Relaxed structures: amorphous SiO2/HfO2 with an oxide layer of 75% Be and 25% Zr

Each slab has the added oxide between SiO2 below and HfO2 above. Learned potentials melted, quenched and relaxed it. DFT then relaxed only its middle, for up to 12 steps.

A slab (Be6Hf24O106Si24Zr2), relaxed in r2SCAN:
162
Lattice="10.5 0 0 0 10.5 0 0 0 28" pbc="T T F"
O 0.076 7.246 5.206
O 2.615 6.814 5.382
O 7.717 6.801 5.735
O 3.907 4.44 5.787
O 1.752 9.341 5.848
O 5.443 2.107 5.873
O 6.523 4.466 5.924
O 3.986 0.092 6.032
O 5.176 6.732 6.024
Si 1.427 7.761 5.958
Si 9.23 7.217 6.135
Si 3.738 6.014 6.215
O 6.92 10.473 6.218
Si 5.208 3.607 6.35
O 9.103 8.836 6.321
Si 6.545 5.991 6.491
Si 5.449 0.635 6.552
Si 2.524 10.424 6.78
O 1.488 1.186 7.006
Si 8.323 10.082 6.989
O 9.348 0.839 7.191
O 10.342 3.313 7.22
O 9.539 5.99 7.179
O 1.266 7.563 7.574
Si 0.108 1.765 7.7
O 3.376 6.123 7.8
O 5.057 3.62 7.966
Si 10.142 4.735 8
O 6.45 5.825 8.142
O 5.37 0.556 8.172
O 2.964 9.984 8.299
O 7.96 9.428 8.415
O 1.083 5.178 8.611
Si 2.001 6.512 8.571
Si 5.653 4.68 9.029
Si 4.172 0.146 9.177
O 0.232 1.836 9.325
O 9.174 4.475 9.268
Si 8.687 9.326 9.826
O 10.14 9.974 9.901
O 3.819 1.501 9.979
O 4.336 4.947 9.953
O 6.739 4.232 10.118
O 2.462 6.891 10.066
O 8.89 7.779 10.202
O 4.562 9.484 10.242
Si 0.224 0.814 10.618
Si 8.28 4.377 10.618
Si 3.611 6.027 10.857
O 1.746 0.449 11.038
O 7.743 9.992 10.966
O 4.761 7.065 11.292
Si 2.989 1.423 11.372
O 8.557 5.719 11.539
O 8.537 3.183 11.591
Si 9.256 7.138 11.629
Si 4.588 8.631 11.595
O 2.472 2.889 11.81
O 9.993 1.155 11.989
O 0.29 7.293 12.081
O 2.892 5.418 12.18
Si 7.412 9.495 12.444
O 3.886 0.748 12.505
O 5.886 9.015 12.47
Be 9.122 2.247 12.561
O 3.293 8.722 12.62
O 8.448 8.169 12.822
Si 2.489 4.025 12.949
Zr 1.65 7.783 13.543
O 7.58 0.098 13.578
O 1.044 4.144 13.669
O 3.646 3.665 14.072
O 8.638 2.481 14.164
Hf 3.72 10.204 14.194
O 8.791 5.211 14.257
Be 9.073 8.055 14.346
O 5.162 1.407 14.643
O 2.223 6.269 14.632
O 10.378 7.335 14.639
O 4.965 8.777 14.929
O 2.031 9.271 14.931
O 2.693 1.317 15.015
Si 3.875 2.382 15.035
Si 8.386 3.865 15.017
Hf 0.226 5.359 14.99
Zr 7.103 1.255 15.1
O 8.37 8.826 15.442
O 6.846 3.541 15.539
Be 2.649 6.252 16.13
Hf 6.426 8.308 16.057
O 9.524 4.069 16.252
O 4.293 2.864 16.537
O 6.601 6.31 16.576
O 6.547 10.262 16.579
O 8.234 1.451 16.83
O 2.724 7.622 16.838
O 1.21 5.491 16.859
O 0.433 0.471 16.984
O 3.776 5.395 17.028
Hf 5.657 4.423 17.085
O 3.907 0.053 17.179
Hf 2.035 9.577 17.183
Hf 9.066 9.869 17.213
O 0.134 8.525 17.425
Be 5.397 10.035 17.728
Be 9.177 4.323 17.821
Be 2.338 4.616 17.776
O 5.311 8.407 17.867
O 7.591 4.329 17.965
O 8.006 8.327 17.991
O 2.171 3.064 18.154
Hf 3.974 1.711 18.381
Hf 7.506 6.512 18.448
Hf 0.787 6.952 18.447
Hf 0.578 1.801 18.488
O 5.659 2.977 18.547
Hf 3.918 7.102 18.468
Hf 7.633 2.217 18.606
O 9.524 3.086 18.744
O 9.46 5.822 18.718
O 5.616 5.773 18.942
O 5.704 0.501 18.951
O 9.168 0.455 18.981
O 2.193 0.556 18.952
O 2.312 5.641 19.022
O 2.273 8.357 18.99
O 0.504 1.632 20.611
O 3.995 1.632 20.611
O 7.501 1.628 20.608
O 0.507 6.88 20.592
O 3.99 6.88 20.593
O 7.501 6.874 20.59
O 7.502 4.345 20.794
O 0.502 4.35 20.804
O 4.002 4.351 20.804
O 0.505 9.604 20.794
O 4.001 9.605 20.794
O 7.503 9.6 20.787
Hf 2.252 0.223 21.091
Hf 5.753 0.218 21.086
Hf 9.254 0.217 21.087
Hf 2.252 5.467 21.082
Hf 5.753 5.462 21.078
Hf 9.252 5.461 21.078
Hf 0.502 2.88 22.198
Hf 4.002 2.881 22.197
Hf 7.502 2.878 22.194
Hf 0.504 8.127 22.178
Hf 4.001 8.129 22.179
Hf 7.503 8.126 22.173
O 5.751 6.833 22.544
O 9.254 6.83 22.546
O 2.251 1.585 22.573
O 5.753 1.582 22.564
O 9.252 1.58 22.566
O 2.252 4.03 22.617
O 5.755 4.027 22.616
O 9.249 4.026 22.615
O 2.251 6.835 22.557
O 2.253 9.277 22.61
O 5.754 9.273 22.605
O 9.251 9.271 22.603

A slab (Be6Hf24O106Si24Zr2), relaxed in r2SCAN:
162
Lattice="10.5 0 0 0 10.5 0 0 0 28" pbc="T T F"
O 3.287 2.171 5.237
O 3.533 9.895 5.182
O 1.272 0.677 5.27
O 3.229 7.18 5.531
O 9.991 2.781 5.624
O 2.45 4.68 5.748
Si 2.821 0.724 5.785
O 5.011 3.895 5.925
O 9.232 0.253 5.973
Si 0.002 1.269 6.031
O 7.404 2.807 6.081
Si 3.462 3.5 6.144
Si 3.416 8.642 6.212
Si 2.376 6.126 6.442
Si 8.826 3.444 6.552
O 0.836 6.633 6.604
O 8.62 5.064 6.651
Si 6.089 3.212 6.928
O 1.993 8.897 7.008
O 4.726 8.61 7.145
O 7.237 9.408 7.099
O 6.768 6.92 7.345
Si 8.752 9.887 7.273
O 3.221 0.674 7.391
O 9.786 8.64 7.446
Si 0.744 7.982 7.534
O 0.48 1.343 7.591
O 3.233 3.182 7.743
O 5.498 1.942 7.751
Si 7.53 5.58 7.767
Si 6.188 8.374 7.763
O 6.457 4.384 7.98
O 3.021 6.167 7.957
O 9.069 2.975 8.094
Si 3.953 1.817 8.293
O 8.807 0.345 8.592
Si 9.789 1.639 8.651
O 1.135 7.562 9.069
O 8.114 5.675 9.309
Si 2.668 7.052 9.303
O 6.126 8.673 9.339
O 3.545 8.407 9.619
O 3.611 1.488 9.8
O 10.38 1.809 10.139
Si 4.914 8.729 10.397
O 3.025 6.142 10.549
Si 8.12 5.099 10.835
O 9.03 3.768 11.039
O 4.887 10.243 11.179
Si 4.212 1.274 11.279
O 5.32 2.433 11.404
Si 9.624 2.338 11.475
O 6.665 4.709 11.486
O 8.847 6.254 11.707
O 5.313 7.915 11.704
O 8.591 1.288 12.021
O 1.45 4.984 12.031
Si 2.94 5.689 12.092
Si 5.539 3.816 12.24
O 4.127 4.596 12.301
O 3.025 1.264 12.375
O 0.354 2.644 12.653
Hf 5.732 9.34 13.064
Be 8.24 0.461 13.22
Si 0.706 4.204 13.198
O 2.966 6.787 13.23
O 7.675 9.463 13.216
Si 9.269 6.302 13.268
O 5.431 0.722 13.59
O 9.79 4.774 13.701
O 0.119 7.129 13.653
O 5.897 3.322 13.763
Zr 1.916 1.7 13.978
O 8.081 6.867 14.157
O 1.878 3.876 14.285
Be 3.289 7.762 14.305
Be 7.998 8.399 14.429
O 0.754 0.204 14.528
O 4.7 8.4 14.461
O 8.708 0.975 14.604
Si 5.421 1.987 14.599
O 3.812 2.197 15.049
O 9.412 8.952 15.183
Si 9.826 0.075 15.273
O 2.303 8.274 15.41
Hf 0.487 7.458 15.553
Be 2.73 3.435 15.691
O 6.969 8.606 15.664
Be 5.51 8.152 15.756
O 6.325 1.622 15.873
O 1.601 2.293 16.011
O 9.684 6.321 16.828
O 9.558 0.363 16.893
O 4.714 7.514 16.932
O 6.631 3.87 17.003
O 3.38 3.85 17.121
Hf 7.806 1.828 17.218
O 9.157 3.413 17.222
Hf 8.352 8.721 17.198
O 4.219 10.419 17.177
O 2.013 6.666 17.338
O 0.043 8.518 17.255
O 1.764 10.289 17.264
Zr 2.803 1.483 17.387
Hf 2.9 8.608 17.47
Hf 8.055 5.202 17.606
O 7.286 7.164 17.894
O 7.182 10.207 17.875
Be 2.664 5.149 17.976
Hf 5.267 3.643 18.498
Hf 5.438 0.161 18.718
O 6.488 1.974 18.719
Hf 0.014 3.279 18.744
O 1.286 4.859 18.705
Hf 0.373 6.844 18.66
Hf 5.439 6.888 18.725
Hf 0.26 10.249 18.672
O 1.295 1.722 18.762
O 3.97 5.398 18.998
O 4.06 1.805 19.062
O 6.511 5.149 19.075
O 1.573 8.579 19.135
O 4.376 8.716 19.14
O 9.229 1.634 19.153
O 9.299 5.219 19.188
O 9.235 8.768 19.172
O 5.199 3.469 20.791
O 10.451 3.464 20.807
O 5.2 6.971 20.787
O 10.451 6.966 20.808
O 5.198 10.472 20.79
O 10.449 10.462 20.805
O 2.673 3.469 20.989
O 7.925 3.472 20.996
O 2.67 6.969 20.984
O 7.927 6.974 20.996
O 2.671 10.466 20.986
O 7.923 10.475 20.997
Hf 3.79 1.719 21.272
Hf 9.041 1.722 21.291
Hf 3.789 5.221 21.271
Hf 9.042 5.222 21.292
Hf 3.789 8.719 21.269
Hf 9.041 8.725 21.29
Hf 1.21 3.466 22.386
Hf 6.451 3.473 22.379
Hf 1.209 6.967 22.386
Hf 6.451 6.974 22.376
Hf 1.209 10.465 22.384
Hf 6.45 10.474 22.379
O 5.16 1.726 22.747
O 5.158 5.226 22.745
O 5.159 8.723 22.743
O 2.361 1.715 22.803
O 7.601 1.725 22.814
O 10.418 1.716 22.76
O 2.357 5.22 22.804
O 7.599 5.224 22.808
O 10.414 5.214 22.764
O 2.358 8.714 22.804
O 7.598 8.725 22.809
O 10.414 8.722 22.763

A slab (Be6Hf24O106Si24Zr2), relaxed in r2SCAN:
162
Lattice="10.5 0 0 0 10.5 0 0 0 28" pbc="T T F"
O 6.418 1.572 5.306
O 6.151 4.342 5.332
O 4.098 6.416 5.307
O 1.29 6.825 5.351
O 8.534 3.008 5.479
O 9.166 7.465 5.451
O 7.341 9.453 5.612
O 0.769 2.7 5.878
Si 6.956 3.012 5.875
O 10.021 4.987 5.941
Si 5.498 5.743 5.939
O 6.619 6.899 5.883
O 4.811 10.078 5.871
Si 2.75 7.057 6.046
Si 6.309 0.128 6.065
Si 10.364 6.546 6.081
Si 7.791 7.989 6.166
O 2.642 0.963 6.336
Si 9.867 3.431 6.286
O 2.774 8.665 6.277
Si 3.431 10.082 6.699
Si 2.055 2.389 6.834
O 3.116 3.634 6.854
O 5.06 5.32 7.445
O 2.64 6.227 7.44
O 6.863 2.955 7.508
O 6.517 0.387 7.65
O 10.346 6.828 7.692
Si 3.524 4.917 7.798
O 8.091 8.083 7.773
O 9.66 3.035 7.861
O 3.594 10.123 8.306
O 1.585 2.335 8.392
Si 6.589 1.735 8.535
Si 9.029 7.041 8.612
O 8.13 5.674 8.786
Si 0.247 2.952 9.039
O 5.13 2.035 9.175
O 3.575 4.34 9.32
O 7.805 1.326 9.501
O 6.154 4.232 9.744
Si 4.793 3.443 9.949
O 0.359 4.335 9.867
Si 3.454 9.976 9.934
O 9.431 7.664 10.037
O 10.306 1.91 10.149
Si 7.194 5.371 10.148
O 1.827 9.833 10.197
O 4.437 8.714 10.263
O 6.271 6.707 10.469
Si 8.951 1.192 10.597
O 9.634 10.248 10.959
O 3.817 0.594 11.065
Si 5.182 7.643 11.234
O 8.017 4.79 11.391
Si 0.728 10.027 11.372
O 4.575 3.044 11.488
Si 0.488 4.564 11.47
Si 9.877 7.549 11.57
O 0.239 6.184 11.711
O 8.312 1.916 11.867
O 2.033 4.547 11.89
O 3.954 6.856 11.943
O 0.605 8.531 12.036
Si 4.49 1.566 12.196
Be 8.464 3.535 12.258
O 6.058 8.401 12.396
O 1.204 0.6 12.491
O 10.049 3.764 12.511
O 5.917 0.944 12.634
O 8.644 7.756 12.553
Zr 2.298 6.276 12.826
Si 7.281 8.039 13.377
O 3.734 1.927 13.598
Zr 7.617 1.032 13.676
O 8.087 3.135 13.875
O 9.563 0.65 14.013
Si 0.638 0.958 13.98
O 0.604 5.487 14.217
O 3.166 5.105 14.256
O 7.038 6.791 14.345
O 7.536 9.326 14.401
O 0.908 2.463 14.561
Hf 9.981 3.921 14.733
O 2.11 7.617 14.655
Hf 3.921 3.341 14.989
O 5.754 4.08 15.105
O 1.286 10.393 15.073
Be 7.18 3.278 15.165
Be 1.886 8.935 15.396
O 6.769 1.625 15.465
Hf 1.921 5.875 15.756
Be 8.052 8.855 15.805
O 8.16 4.396 15.917
Hf 6.631 5.725 15.964
O 4.774 6.773 16.402
O 0.258 4.842 16.518
O 4.052 2.039 16.634
O 3.207 4.439 16.647
O 9.363 9.226 16.584
O 9.832 1.788 16.796
Be 5.502 8.108 16.775
O 7.137 8.016 16.868
O 4.832 9.503 16.865
Hf 0.385 0.112 17.029
O 1.899 8.993 16.968
Hf 5.739 0.893 17.128
O 2.013 6.395 17.775
O 6.123 5.269 17.883
O 6.737 2.589 17.989
O 7.33 0.1 18.064
Hf 4.009 5.734 18.107
O 1.924 0.686 18.223
Be 5.978 3.842 18.309
Hf 3.334 9.381 18.309
Hf 8.631 2.029 18.368
Hf 2.941 2.43 18.427
Hf 0.346 5.328 18.423
Hf 8.473 8.892 18.395
O 9.732 0.138 18.843
O 1.683 3.85 18.815
O 9.723 7.286 18.84
O 4.442 0.561 18.857
O 4.524 3.775 18.912
O 9.529 3.784 18.893
O 4.326 7.607 18.863
O 3.164 2.104 20.531
O 8.414 2.104 20.534
O 3.164 5.606 20.532
O 8.414 5.605 20.534
O 3.165 9.104 20.531
O 8.415 9.102 20.533
O 0.442 2.101 20.734
O 5.693 2.103 20.729
O 0.442 5.601 20.732
O 5.693 5.602 20.728
O 0.443 9.101 20.731
O 5.693 9.104 20.728
Hf 9.832 0.349 21.018
Hf 4.582 0.354 21.016
Hf 4.581 3.854 21.014
Hf 9.83 3.85 21.02
Hf 4.58 7.353 21.014
Hf 9.83 7.351 21.019
Hf 1.918 2.101 22.119
Hf 7.167 2.102 22.119
Hf 1.918 5.6 22.119
Hf 7.167 5.602 22.119
Hf 1.919 9.1 22.118
Hf 7.166 9.102 22.118
O 0.773 0.35 22.544
O 3.215 0.352 22.488
O 6.022 0.353 22.541
O 8.464 0.351 22.491
O 0.772 3.851 22.547
O 3.213 3.853 22.487
O 6.022 3.854 22.542
O 8.463 3.854 22.492
O 0.774 7.351 22.543
O 3.214 7.353 22.49
O 6.022 7.353 22.54
O 8.463 7.353 22.493

A slab (Be6Hf24O106Si24Zr2), relaxed in r2SCAN:
162
Lattice="10.5 0 0 0 10.5 0 0 0 28" pbc="T T F"
O 5.259 4.156 5.327
O 2.559 4.74 5.258
O 4.433 6.752 5.271
O 10.474 4.151 5.594
Si 4.066 5.213 5.705
O 2.59 8.597 5.704
O 5.955 1.586 5.812
O 5.133 9.379 5.767
O 7.864 3.404 6.005
O 10.284 9.016 5.982
Si 4.122 8.143 6.11
Si 6.244 3.152 6.191
Si 1.242 4.993 6.209
O 0.971 6.608 6.24
O 7.634 10.082 6.268
Si 6.064 0.06 6.425
Si 1.165 8.214 6.412
Si 9.262 3.897 6.669
Si 8.955 9.348 6.908
O 3.843 5.244 7.304
O 9.126 5.378 7.311
O 8.441 7.936 7.482
O 5.896 3.523 7.737
O 4.256 7.725 7.709
O 1.379 4.453 7.761
O 5.434 0.229 7.925
O 9.848 2.943 7.884
O 1.408 8.662 7.945
O 6.817 6.023 8.085
O 9.446 10.3 8.122
Si 8.358 6.497 8.161
Si 3.867 6.323 8.498
Si 6.134 4.733 8.799
Si 0.545 3.571 8.858
O 2.567 6.652 9.319
Si 1.607 7.954 9.404
O 4.899 5.59 9.53
Si 5.805 10.29 9.453
O 7.349 0.231 9.646
Si 8.951 0.234 9.605
O 1.607 2.848 9.835
O 8.493 6.49 9.783
O 5.66 8.711 9.776
O 10.278 4.567 9.906
O 0.286 7.23 9.932
O 6.993 4.041 9.977
O 9.461 1.609 10.294
O 4.858 0.694 10.392
Si 9.889 6.012 10.449
O 2.162 8.883 10.624
O 9.546 9.558 10.587
Zr 5.761 7.384 11.295
Si 2.081 3.19 11.393
Si 6.586 4.016 11.572
O 5.377 2.965 11.68
O 2.645 4.653 11.686
Si 4.599 1.538 11.752
O 3.043 1.965 11.816
O 6.329 5.561 11.925
O 3.833 7.317 12.032
O 9.785 5.92 12.06
Si 2.552 8.356 12.131
Si 9.582 9.795 12.18
Hf 9.425 2.081 12.26
O 0.753 2.985 12.37
O 8.248 0.23 12.501
O 7.808 3.375 12.48
O 6.464 8.613 12.487
Be 2.982 5.847 12.591
O 1.554 7.082 12.561
O 0.151 0.334 12.799
O 9.734 8.384 12.892
O 5.042 0.638 13.003
Si 10.494 6.991 13.058
O 2.476 9.473 13.251
Hf 6.69 10.242 13.712
Be 0.733 2.852 13.989
O 9.569 2.622 14.222
O 5.862 4.248 14.227
O 3.406 5.611 14.15
O 10.458 6.562 14.575
O 7.149 1.393 14.715
Hf 7.513 3.241 14.754
Zr 1.308 10.202 14.805
O 0.956 4.223 14.852
Be 10.204 5.133 14.877
O 7.445 8.851 14.936
O 1.272 1.736 14.961
Si 4.614 4.84 14.99
Be 2.329 4.866 15.265
O 10.029 9.449 15.525
O 3.585 3.692 15.589
O 8.992 4.553 15.586
O 2.069 8.345 15.728
Si 8.579 8.758 16.057
O 5.004 5.843 16.265
Hf 10.478 2.925 16.431
O 2.439 0.361 16.613
O 2.159 5.854 16.579
O 5.31 1.249 16.669
O 9.116 7.349 16.676
O 9.378 1.433 16.785
O 6.883 3.915 16.781
Hf 3.702 7.545 16.811
Hf 3.572 2.091 16.967
Be 8.291 4.552 16.985
Hf 0.592 7.496 17.038
O 5.059 8.855 17.251
O 7.878 9.548 17.34
O 1.69 3.185 17.526
O 9.464 4.042 17.888
Hf 5.831 0.006 18.064
Hf 5.715 4.94 18.143
O 0.172 9.155 18.103
O 2.472 8.182 18.188
Hf 9.246 0.216 18.309
O 4.174 3.619 18.267
Hf 2.334 4.887 18.375
Hf 2.022 10.107 18.423
O 7.578 5.662 18.723
O 0.66 6.154 18.714
O 4.051 6.183 18.655
O 3.901 0.786 18.766
O 0.584 1.012 18.892
O 7.45 1.007 18.887
Be 8.981 4.967 18.965
O 2.257 4.983 20.462
O 5.759 4.983 20.463
O 9.26 4.982 20.461
O 2.259 10.232 20.464
O 5.758 10.232 20.464
O 9.261 10.232 20.464
O 2.259 2.257 20.656
O 5.759 2.258 20.658
O 9.256 2.258 20.656
O 2.258 7.509 20.654
O 5.759 7.509 20.657
O 9.258 7.508 20.656
Hf 0.507 1.143 20.946
Hf 4.008 1.143 20.947
Hf 7.507 1.143 20.947
Hf 0.507 6.393 20.945
Hf 4.008 6.394 20.945
Hf 7.508 6.394 20.945
Hf 2.259 3.729 22.045
Hf 5.759 3.729 22.046
Hf 9.258 3.73 22.046
Hf 2.259 8.979 22.046
Hf 5.759 8.979 22.047
Hf 9.26 8.979 22.047
O 0.507 5.023 22.419
O 4.007 5.023 22.419
O 7.51 5.022 22.419
O 0.509 10.273 22.421
O 4.008 10.273 22.422
O 7.508 10.272 22.421
O 0.508 2.582 22.469
O 4.008 2.582 22.472
O 7.508 2.581 22.474
O 0.509 7.831 22.47
O 4.008 7.831 22.471
O 7.509 7.831 22.473

A slab (Be6Hf24O106Si24Zr2), relaxed in r2SCAN:
162
Lattice="10.5 0 0 0 10.5 0 0 0 28" pbc="T T F"
O 8.712 0.802 5.287
O 0.924 1.578 5.402
O 3.072 6.178 5.443
O 3.571 0.845 5.454
O 9.361 3.34 5.529
O 2.744 3.464 5.543
O 8.337 8.736 5.729
O 6.132 10.405 5.685
Si 9.87 1.815 5.867
O 0.664 5.128 5.85
O 8.807 6.131 5.939
O 4.128 8.732 5.913
Si 2.43 1.911 5.971
Si 7.721 10.218 6.031
Si 2.249 4.91 6.091
Si 4.583 10.281 6.212
Si 9.651 4.77 6.273
Si 3.612 7.319 6.499
Si 8.448 7.494 6.769
O 4.711 6.505 7.378
O 9.931 1.533 7.471
O 7.008 7.413 7.463
O 2.352 7.602 7.509
O 2.51 1.845 7.598
O 7.852 10.403 7.643
O 2.392 4.998 7.716
O 4.439 0.126 7.815
O 9.295 4.494 7.846
O 9.434 7.773 8.047
O 7.606 2.42 8.139
O 6.715 4.896 8.227
Si 6.062 6.389 8.238
Si 8.604 1.15 8.324
Si 2.115 6.365 8.548
Si 3.667 1.329 8.617
Si 7.96 3.932 8.598
O 4.771 2.489 8.993
O 0.666 6.464 9.229
Si 10.456 7.921 9.29
O 1.192 9.017 9.412
O 2.804 0.638 9.821
O 9.059 0.706 9.793
O 3.13 6.448 9.807
O 5.729 6.888 9.75
O 8.435 3.737 10.134
Si 4.289 3.193 10.466
Si 1.899 9.992 10.522
O 2.635 3.471 10.592
Si 4.508 6.232 10.606
O 9.63 8.176 10.646
O 4.914 4.666 10.661
O 0.231 2.369 10.912
Si 9.917 0.991 11.123
O 8.546 5.939 11.293
Si 9.126 4.459 11.391
O 0.634 10.474 11.41
O 4.809 2.152 11.504
Si 1.321 3.394 11.534
O 0.264 4.675 11.609
O 2.917 9.4 11.674
Si 9.057 7.333 11.879
O 4.321 6.862 12.082
O 8.869 1.024 12.343
O 7.833 8.043 12.622
O 8.514 3.721 12.719
Be 5.224 1.653 12.827
O 5.13 10.405 13.001
Be 8.08 2.189 13.101
O 1.761 3.057 13.061
Si 3.652 9.793 13.053
O 10.091 7.158 13.165
O 6.626 1.746 13.602
O 2.171 6.268 13.649
Si 3.658 6.813 13.569
Be 0.666 6.128 13.708
Be 8.868 0.447 13.865
Be 6.361 0.136 14.047
O 4.42 2.338 14.042
O 2.782 0.257 14.099
O 3.614 8.46 14.079
O 7.699 9.95 14.248
O 10.06 10.009 14.248
O 4.713 6.012 14.5
Zr 8.488 8.146 14.465
O 8.825 2.049 14.582
Hf 2.574 2.339 14.674
O 7.869 6.001 14.663
Hf 8.732 4.077 14.776
O 0.025 5.168 14.847
Be 2.831 9.67 15.326
Si 0.257 0.155 15.522
O 0.982 1.556 15.564
Hf 5.742 2.238 15.567
O 5.913 0.253 15.699
O 6.778 3.958 15.691
Hf 6.193 5.988 15.8
O 6.924 7.934 15.892
O 1.357 9.443 15.857
O 3.926 2.808 16.392
O 3.67 9.968 16.602
O 9.526 7.328 16.717
O 9.31 3.909 16.752
O 9.79 10.403 16.849
Hf 0.262 5.376 16.875
O 4.74 7.25 16.871
Hf 5.58 9.129 16.91
O 1.763 4.24 17.123
O 1.602 6.909 17.323
Hf 0.511 8.626 17.496
O 7.204 1.933 17.656
O 7.124 5.623 17.824
Hf 3.147 3.381 18.247
O 7.194 9.18 18.166
Hf 8.423 0.388 18.305
Hf 8.154 3.615 18.294
Zr 3.362 7.219 18.323
Hf 8.228 7.233 18.312
Hf 3.108 0.279 18.416
O 1.922 1.792 18.352
O 1.971 9.051 18.7
O 4.461 1.819 18.845
O 4.016 5.351 18.777
O 9.633 5.575 18.753
O 4.554 8.982 18.812
O 9.421 2.05 18.876
O 9.59 8.914 18.893
O 3.175 0.202 20.465
O 8.427 0.197 20.463
O 3.175 3.69 20.456
O 8.43 3.708 20.455
O 3.181 7.179 20.461
O 8.433 7.208 20.454
O 5.704 3.699 20.643
O 5.706 7.195 20.645
O 0.453 0.198 20.669
O 5.699 0.2 20.659
O 0.452 3.701 20.657
O 0.46 7.202 20.654
Hf 4.583 1.951 20.945
Hf 9.841 1.951 20.948
Hf 4.584 5.446 20.939
Hf 9.84 5.454 20.941
Hf 4.592 8.945 20.943
Hf 9.84 8.949 20.952
Hf 7.171 0.201 22.044
Hf 1.924 3.697 22.044
Hf 7.168 3.703 22.035
Hf 1.923 7.193 22.046
Hf 7.174 7.199 22.036
Hf 1.925 0.197 22.053
O 3.214 1.95 22.421
O 8.46 1.957 22.41
O 3.214 5.437 22.416
O 8.461 5.458 22.406
O 3.216 8.941 22.41
O 8.463 8.95 22.419
O 0.773 1.952 22.478
O 6.021 1.956 22.468
O 6.019 5.45 22.465
O 0.771 5.451 22.473
O 0.775 8.943 22.483
O 6.025 8.947 22.467

A slab (Be6Hf24O106Si24Zr2), relaxed in r2SCAN:
162
Lattice="10.5 0 0 0 10.5 0 0 0 28" pbc="T T F"
O 4.519 5.859 5.202
O 6.736 7.377 5.34
O 4.384 8.617 5.303
O 4.951 3.143 5.536
O 5.227 0.574 5.738
O 8.844 5.83 5.679
Si 5.155 7.275 5.724
O 8.979 3.137 5.878
O 2.621 10.382 5.99
O 0.638 4.596 6.135
Si 4.517 4.554 6.193
Si 4.161 9.939 6.21
Si 8.043 7.101 6.275
O 9.036 8.365 6.337
O 8.569 0.456 6.384
O 1.422 2.11 6.445
Si 9.541 4.578 6.394
Si 5.426 1.963 6.553
Si 8.461 1.982 6.9
O 3.075 4.313 6.886
Si 1.598 0.597 7.026
Si 1.624 3.633 7
O 6.899 2.22 7.119
Si 9.264 9.726 7.174
O 0.322 10.137 7.219
O 5.689 4.797 7.299
O 5.017 7.252 7.351
O 7.51 6.721 7.773
O 4.37 9.854 7.849
O 4.508 1.939 7.907
O 9.303 4.631 8.028
Si 6.006 6.187 8.072
O 9.339 2.092 8.281
O 2.257 0.732 8.504
O 1.1 3.578 8.553
O 8.564 9.489 8.641
Si 3.866 0.668 8.691
Si 10.008 3.449 8.913
O 5.904 5.918 9.618
Si 8.442 9.021 10.164
O 4.031 0.793 10.298
O 9.367 7.691 10.336
O 9.944 3.408 10.5
O 6.904 8.662 10.513
O 1.5 7.546 10.686
O 3.521 5.907 10.768
Si 5.108 5.571 10.944
O 4.212 8.386 10.899
O 1.605 1.849 11.153
Si 0.038 7.242 11.322
Si 3.005 7.35 11.26
O 9.096 10.094 11.274
Be 0.543 2.889 11.435
O 5.195 4.03 11.361
Si 2.962 1.121 11.507
Si 5.721 8.293 11.586
O 10.245 5.776 11.872
O 5.752 6.663 12.005
O 2.635 10.202 12.277
O 3.732 2.095 12.605
O 10.467 8.292 12.649
Si 9.711 9.821 12.748
Si 4.529 3.493 12.762
O 0.472 3.469 12.947
O 2.808 7.322 12.926
O 5.898 9.181 12.872
Si 9.922 4.701 13.086
O 8.384 4.098 13.162
O 3.701 4.691 13.417
O 0.34 0.22 13.515
O 5.865 3.13 13.631
Be 3.685 6.167 13.715
Zr 2.111 9.152 13.821
O 8.528 9.408 13.78
Be 6.859 9.46 14.013
Si 7.173 3.88 14.204
O 9.915 5.779 14.356
Hf 1.21 1.801 14.81
O 6.781 5.345 14.83
O 4.502 6.833 14.799
Hf 9.234 7.584 14.755
O 3.398 9.959 14.947
O 7.044 7.954 14.964
O 6.273 0.047 15.083
O 0.404 8.543 15.21
Si 5.993 6.692 15.272
O 7.456 2.833 15.438
O 10.409 2.957 15.449
Be 6.453 1.534 15.537
Be 4.807 10.059 15.556
O 2.75 2.606 15.738
O 1.101 0.501 16.473
O 1.758 5.229 16.807
O 8.989 7.64 16.767
O 5.703 1.854 16.856
O 8.631 4.994 16.946
O 6.017 6.959 16.893
O 4.988 9.488 17.03
O 8.702 10.111 16.991
Hf 10.45 4.072 17.076
O 5.204 4.476 17.213
Hf 6.991 8.901 17.21
Hf 0.133 9.177 17.183
Zr 3.254 3.805 17.274
O 2.032 8.351 17.371
Hf 7.104 3.623 17.452
O 9.074 2.637 17.814
Be 3.515 8.94 17.885
O 1.278 2.982 18.181
Hf 1.792 1.097 18.398
Hf 1.815 6.571 18.429
Hf 5.165 0.914 18.52
Hf 8.765 6.379 18.482
Hf 8.626 0.906 18.583
Hf 5.253 6.103 18.589
O 3.372 10.384 18.59
O 0.037 5.405 18.713
O 6.87 10.331 18.697
O 0.051 0.17 18.81
O 3.663 2.418 18.831
O 3.387 5.273 18.802
O 7.07 5.152 18.896
O 3.815 7.743 18.91
O 7.179 7.8 18.913
O 10.475 7.9 18.885
O 6.919 2.369 19.035
O 1.82 1.387 20.62
O 5.312 1.385 20.621
O 8.807 1.385 20.622
O 1.816 6.643 20.595
O 5.31 6.638 20.599
O 8.808 6.64 20.596
O 1.817 3.913 20.805
O 5.312 3.911 20.816
O 8.813 3.91 20.811
O 1.819 9.17 20.793
O 5.322 9.168 20.796
O 8.817 9.168 20.794
Hf 0.065 2.799 21.103
Hf 3.564 2.796 21.107
Hf 7.062 2.797 21.108
Hf 7.067 8.05 21.078
Hf 0.067 8.053 21.074
Hf 3.568 8.051 21.075
Hf 1.82 0.129 22.197
Hf 5.319 0.129 22.2
Hf 8.817 0.129 22.199
Hf 1.816 5.391 22.184
Hf 5.312 5.391 22.191
Hf 8.814 5.391 22.186
O 0.064 6.683 22.545
O 0.066 1.424 22.573
O 3.566 1.423 22.582
O 7.061 1.425 22.583
O 0.066 4.244 22.62
O 3.561 4.241 22.628
O 7.064 4.244 22.626
O 3.562 6.683 22.553
O 7.061 6.684 22.554
O 0.069 9.481 22.612
O 3.57 9.479 22.612
O 7.071 9.48 22.617
